Relaxed surfaces of GdRh4B4 (P42/nmc)

Miller indices refer to the conventional cell with roughly a = 5.3 Å, c = 7.4 Å. A slab's termination, or an adsorbate's site, needn't be the most stable one. Unless it was free, the lattice is the bulk crystal's, which may come from another functional.

A (001) slab (16 B, 4 Gd and 16 Rh atoms, net moment 28.7 μB), relaxed in r2SCAN with the first 13 atoms held:
36
Lattice="5.3182 0 0 0 5.3182 0 0 0 29.1883" pbc="T T F"
B 1.33 0.427 12.534
B 1.33 2.232 12.534
Rh 0.009 3.989 12.488
Rh 2.65 3.989 12.488
B 3.989 3.086 14.01
B 3.989 4.891 14.01
Rh 2.668 1.33 14.056
Rh 5.31 1.33 14.056
Gd 1.33 3.989 15.132
Rh 3.989 0.009 16.209
Rh 3.989 2.65 16.209
B 0.427 1.33 16.255
B 2.232 1.33 16.255
Gd 1.33 3.989 7.878
B 0.458 1.33 8.69
B 2.201 1.33 8.69
Rh 3.989 0.039 8.874
Rh 3.989 2.62 8.874
Rh 1.33 0 10.348
Rh 1.33 2.659 10.348
B 3.061 3.989 10.292
B 4.917 3.989 10.292
Gd 3.989 1.33 11.407
Rh 1.33 2.663 17.786
B 3.083 3.989 17.764
B 4.894 3.989 17.764
Rh 1.33 5.314 17.786
Gd 3.989 1.33 18.833
B 1.33 0.411 19.901
B 1.33 2.248 19.901
Rh 0.03 3.989 19.945
Rh 2.63 3.989 19.945
B 3.989 2.963 21.219
B 3.989 5.014 21.219
Rh 2.661 1.33 21.335
Rh 5.316 1.33 21.335

A (001) slab (32 B, 8 Gd and 32 Rh atoms, net moment 57.4 μB), relaxed in r2SCAN with the first 34 atoms held:
72
Lattice="5.3182 0 0 0 10.6364 0 0 0 30.2649" pbc="T T F"
Rh 3.989 2.668 12.488
B 0.427 3.989 12.534
B 2.232 3.989 12.534
Rh 3.989 5.31 12.488
Rh 3.989 7.986 12.488
B 0.427 9.307 12.534
B 2.232 9.307 12.534
Rh 3.989 10.628 12.488
B 3.086 1.33 14.01
B 4.891 1.33 14.01
B 3.086 6.648 14.01
B 4.891 6.648 14.01
Rh 1.33 0.009 14.056
Rh 1.33 2.65 14.056
Rh 1.33 5.327 14.056
Rh 1.33 7.969 14.056
Gd 3.989 3.989 15.132
Gd 3.989 9.307 15.132
Rh 0.009 1.33 16.209
Rh 2.65 1.33 16.209
Rh 0.009 6.648 16.209
Rh 2.65 6.648 16.209
B 1.33 3.086 16.255
B 1.33 4.891 16.255
B 1.33 8.404 16.255
B 1.33 10.209 16.255
B 3.989 0.427 17.731
B 3.989 2.232 17.731
B 3.989 5.745 17.731
B 3.989 7.55 17.731
Rh 2.668 3.989 17.777
Rh 5.31 3.989 17.777
Rh 2.668 9.307 17.777
Rh 5.31 9.307 17.777
Gd 3.989 9.307 7.869
B 1.33 8.437 8.719
B 1.33 10.177 8.719
Rh 0.02 1.279 8.918
Rh 2.639 1.279 8.918
Rh 0.02 6.698 8.918
Rh 2.639 6.698 8.918
B 1.33 2.922 9.048
B 1.33 5.055 9.048
B 3.989 0.384 10.35
B 3.989 2.23 10.339
Rh 2.687 3.989 10.283
Rh 5.29 3.989 10.283
B 3.989 5.747 10.339
B 3.989 7.594 10.35
Rh 2.663 9.307 10.37
Rh 5.314 9.307 10.37
Gd 1.33 1.318 11.433
Gd 1.33 6.66 11.433
Gd 1.33 1.292 18.875
Gd 1.33 6.685 18.875
Rh 3.989 2.666 19.846
Rh 3.989 5.311 19.846
B 0.406 3.989 19.943
B 2.253 3.989 19.943
B 0.394 9.307 19.937
B 2.265 9.307 19.937
Rh 3.989 8.008 19.968
Rh 3.989 10.606 19.968
Rh 1.33 0.026 21.339
Rh 1.33 7.952 21.339
B 3.098 1.357 21.439
B 4.879 1.357 21.439
Rh 1.33 2.645 21.38
Rh 1.33 5.332 21.38
B 3.098 6.621 21.439
B 4.879 6.621 21.439
Gd 3.989 3.989 22.383

A (103) slab (40 B, 10 Gd and 40 Rh atoms, net moment 71.5 μB), relaxed in r2SCAN:
90
Lattice="5.3182 0 0 0 17.6052 0 0 0 26.0718" pbc="T T F"
B 3.989 2.053 8.048
Rh 3.989 7.828 7.995
B 1.33 16.802 8.041
Gd 1.33 3.618 8.421
B 0.427 6.525 8.431
B 2.232 6.525 8.431
Rh 1.33 10.942 8.354
Gd 3.989 12.385 8.49
Rh 0.019 15.249 8.561
Rh 2.64 15.249 8.561
Rh 2.677 0.648 8.749
Rh 5.301 0.648 8.749
B 3.071 9.621 8.705
B 4.907 9.621 8.705
Rh 3.989 5.379 8.975
Rh 1.33 8.423 9.112
B 1.33 13.584 9.063
B 3.989 16.7 9.433
Rh 3.989 2.837 10.025
B 1.33 12.061 10.001
B 3.989 15.006 10.226
Rh 1.33 5.978 10.421
B 0.413 1.59 10.596
B 2.246 1.59 10.596
Rh 0.004 10.407 10.722
Rh 2.655 10.407 10.722
Gd 3.989 7.585 10.76
Gd 1.33 16.28 10.843
B 3.076 4.707 10.852
B 4.901 4.707 10.852
Rh 2.677 13.442 10.986
Rh 5.3 13.442 10.986
Rh 3.989 0.397 11.211
Rh 1.33 3.484 11.333
B 1.33 8.753 11.319
B 3.989 11.853 11.698
B 1.33 7.202 12.243
Rh 3.989 15.573 12.323
B 3.989 10.226 12.467
Rh 1.33 1.082 12.57
Rh 0.002 5.571 12.862
Rh 2.657 5.571 12.862
B 0.423 14.395 12.941
B 2.236 14.395 12.941
Gd 3.989 2.741 12.962
Gd 1.33 11.517 13.11
B 3.082 17.469 13.131
B 4.895 17.469 13.131
Rh 2.661 8.687 13.209
Rh 5.316 8.687 13.209
Rh 3.989 13.176 13.501
B 1.33 4.032 13.605
Rh 1.33 16.29 13.749
B 3.989 7.057 13.829
B 1.33 2.405 14.374
Rh 3.989 10.774 14.739
B 3.989 5.505 14.753
Rh 1.33 13.862 14.861
Rh 0.018 0.816 15.086
Rh 2.641 0.816 15.086
B 0.417 9.552 15.22
B 2.242 9.552 15.22
Gd 3.989 15.583 15.229
Gd 1.33 6.673 15.312
Rh 2.663 3.851 15.35
Rh 5.315 3.851 15.35
B 3.072 12.669 15.476
B 4.906 12.669 15.476
Rh 3.989 8.281 15.651
B 1.33 16.858 15.846
Rh 1.33 11.422 16.047
B 3.989 2.198 16.07
B 1.33 15.164 16.639
B 3.989 0.675 17.009
Rh 3.989 5.835 16.96
Rh 1.33 8.879 17.097
Rh 0.018 13.61 17.323
Rh 2.641 13.61 17.323
B 0.412 4.637 17.367
B 2.247 4.637 17.367
Rh 2.678 16.614 17.511
Rh 5.3 16.614 17.511
Gd 1.33 1.874 17.582
B 3.086 7.734 17.641
B 4.891 7.734 17.641
Rh 3.989 3.316 17.718
Gd 3.989 10.641 17.651
B 1.33 12.206 18.024
B 3.989 15.061 18.031
Rh 1.33 6.431 18.076

A (110) slab (24 B, 6 Gd and 24 Rh atoms, net moment 42.7 μB), relaxed in r2SCAN with the first 18 atoms held:
54
Lattice="7.4425 0 0 0 7.5211 0 0 0 25.7276" pbc="T T F"
Gd 1.861 1.88 11.451
Gd 5.582 5.641 11.451
Rh 4.505 0.946 12.385
Rh 6.658 2.814 12.385
Rh 2.937 4.707 12.385
Rh 0.784 6.575 12.385
B 6.704 0.638 12.693
B 4.459 3.122 12.693
B 0.738 4.399 12.693
B 2.983 6.883 12.693
B 2.983 0.638 13.969
B 0.738 3.122 13.969
B 4.459 4.399 13.969
B 6.704 6.883 13.969
Rh 0.784 0.946 14.277
Rh 2.937 2.814 14.277
Rh 6.658 4.707 14.277
Rh 4.505 6.575 14.277
Gd 5.582 1.88 7.925
Gd 1.861 5.641 7.925
B 0.752 0.586 8.817
Rh 2.903 1.054 8.766
Rh 0.818 2.706 8.766
B 2.969 3.174 8.817
B 6.69 4.347 8.817
Rh 4.539 4.815 8.766
Rh 6.624 6.467 8.766
B 4.473 6.935 8.817
B 4.482 0.649 10.173
B 6.682 3.111 10.173
B 2.961 4.41 10.173
B 0.76 6.872 10.173
Rh 6.693 0.94 10.528
Rh 4.471 2.821 10.528
Rh 0.75 4.701 10.528
Rh 2.972 6.581 10.528
Gd 5.582 1.88 15.164
Gd 1.861 5.641 15.164
Rh 2.862 0.886 16.151
Rh 0.859 2.875 16.151
Rh 4.581 4.647 16.151
Rh 6.583 6.635 16.151
B 0.674 0.749 16.418
B 3.047 3.012 16.418
B 6.768 4.509 16.418
B 4.395 6.772 16.418
B 4.758 0.566 17.555
B 6.406 3.194 17.555
B 2.685 4.327 17.555
B 1.037 6.955 17.555
Rh 6.752 1.166 17.885
Rh 4.411 2.595 17.885
Rh 0.69 4.926 17.885
Rh 3.031 6.355 17.885

A (211) slab (40 B, 10 Gd and 40 Rh atoms, net moment 71.5 μB), relaxed in r2SCAN:
90
Lattice="9.1473 0 0 -2.9634 10.1575 0 0 0 26.2376" pbc="T T F"
Rh 6.768 5.161 7.94
B 5.024 9.623 8.075
B 4.463 1.396 8.154
Rh 3.106 6.421 8.286
Rh -0.351 1.319 8.362
Rh -2.161 9.052 8.531
Gd 2.132 3.365 8.58
B 8.076 3.641 8.553
B 4.798 5.189 8.57
B 3.875 8.365 8.562
Gd 0.663 8.604 8.61
B -1.553 6.839 8.717
Rh 6.12 0.315 8.843
Rh 5.288 3.043 8.902
Rh 0.098 5.383 8.985
B 1.52 0.696 9.278
B 7.224 2.238 9.325
Rh 5.415 7.13 9.477
B 1.901 6.052 9.93
Rh 3.648 1.284 10.034
B -1.665 7.831 10.192
Rh 2.895 7.968 10.442
Rh -0.177 2.912 10.52
Rh 3.924 5.219 10.558
B 1.63 1.595 10.818
B 2.262 10.035 10.787
B 4.452 3.139 10.882
B 0.891 4.8 10.856
Gd 6.845 4.931 10.887
Gd 5.348 9.966 10.903
Rh -0.865 9.611 11.146
Rh 6.187 1.763 11.197
Rh 0.174 6.925 11.173
B 4.716 7.062 11.522
B 1.165 8.794 11.569
Rh 2.398 3.395 11.748
Rh 6.762 7.736 12.213
B 7.948 2.39 12.407
B 4.418 4.07 12.423
Rh 0.82 1.582 12.845
Rh -0.109 4.295 12.754
Rh 2.935 9.333 12.785
B -0.854 6.343 13.046
B 4.733 7.994 13.046
Gd 2.304 6.261 13.055
B 6.909 1.108 13.192
Gd 3.751 1.19 13.183
B -1.641 9.614 13.192
Rh 5.236 5.87 13.393
Rh 6.164 3.156 13.484
Rh 0.157 8.275 13.452
B 1.637 3.381 13.815
B 7.255 5.061 13.83
Rh 5.477 9.873 14.025
Rh 3.658 4.056 14.49
B 1.339 0.39 14.715
B 1.927 8.815 14.669
Rh -0.132 5.688 15.041
Rh 5.881 0.526 15.065
Rh 3.957 7.998 15.091
Gd 6.892 7.643 15.334
Gd 8.357 2.521 15.35
B 5.164 2.652 15.382
B 1.603 4.312 15.356
B 4.425 5.857 15.42
B 0.83 7.574 15.451
Rh 2.132 2.233 15.679
Rh 6.233 4.539 15.718
Rh 0.197 9.641 15.796
B 4.757 9.778 16.045
Rh 2.407 6.167 16.204
B 4.155 1.4 16.308
Rh 0.64 0.321 16.76
B -1.169 5.214 16.913
B 4.535 6.756 16.96
Rh 5.957 2.068 17.253
Rh 0.768 4.408 17.335
Rh -0.064 7.136 17.394
B 7.608 0.612 17.521
Gd 2.429 9.005 17.627
B 1.258 2.263 17.668
B 7.127 3.811 17.685
Gd 3.924 4.086 17.657
Rh 5.253 8.557 17.707
B -0.783 9.244 17.676
Rh 6.407 6.132 17.876
Rh 2.949 1.03 17.951
B 1.593 6.056 18.083
B -1.932 7.986 18.163
Rh 8.435 2.29 18.297
